Relaxed crystal structures

LaBiThSe2 (Pnma), relaxed in r2SCAN+rVV10:
{"group": "Pnma", "cell": {"a": 12.118, "b": 4.209, "c": 11.55}, "sites": [["Th", "4c", 0.9919, 0.25, 0.3181], ["La", "4c", 0.3121, 0.25, 0.49], ["Se", "4c", 0.0367, 0.25, 0.8674], ["Se", "4c", 0.8841, 0.25, 0.5539], ["Bi", "4c", 0.234, 0.25, 0.2073]]}

SrBi2Se4 (I-42d), relaxed in r2SCAN+rVV10:
{"group": "I-42d", "cell": {"a": 9.352, "c": 9.266}, "sites": [["Sr", "4a", 0, 0, 0], ["Bi", "8d", 0.4679, 0.25, 0.125], ["Se", "16e", 0.0463, 0.3163, 0.9342]]}

BiAuSe2 (P-3m1), relaxed in r2SCAN+rVV10:
{"group": "P-3m1", "cell": {"a": 4.124, "c": 6.65}, "sites": [["Au", "1a", 0, 0, 0], ["Bi", "1b", 0, 0, 0.5], ["Se", "2d", "1/3", "2/3", 0.2282]]}

BiAuSe2 (R-3m), relaxed in r2SCAN+rVV10:
{"group": "R-3m", "cell": {"a": 4.316, "c": 23.546}, "sites": [["Au", "3a", 0, 0, 0], ["Bi", "3b", 0, 0, 0.5], ["Se", "6c", 0, 0, 0.1012]]}

LiAgBi2Se4 (P-3m1), relaxed in r2SCAN+rVV10:
{"group": "P-3m1", "cell": {"a": 4.081, "c": 13.558}, "sites": [["Li", "1a", 0, 0, 0], ["Ag", "1b", 0, 0, 0.5], ["Bi", "2c", 0, 0, 0.2482], ["Se", "2d", "1/3", "2/3", 0.1171], ["Se", "2d", "1/3", "2/3", 0.6199]]}
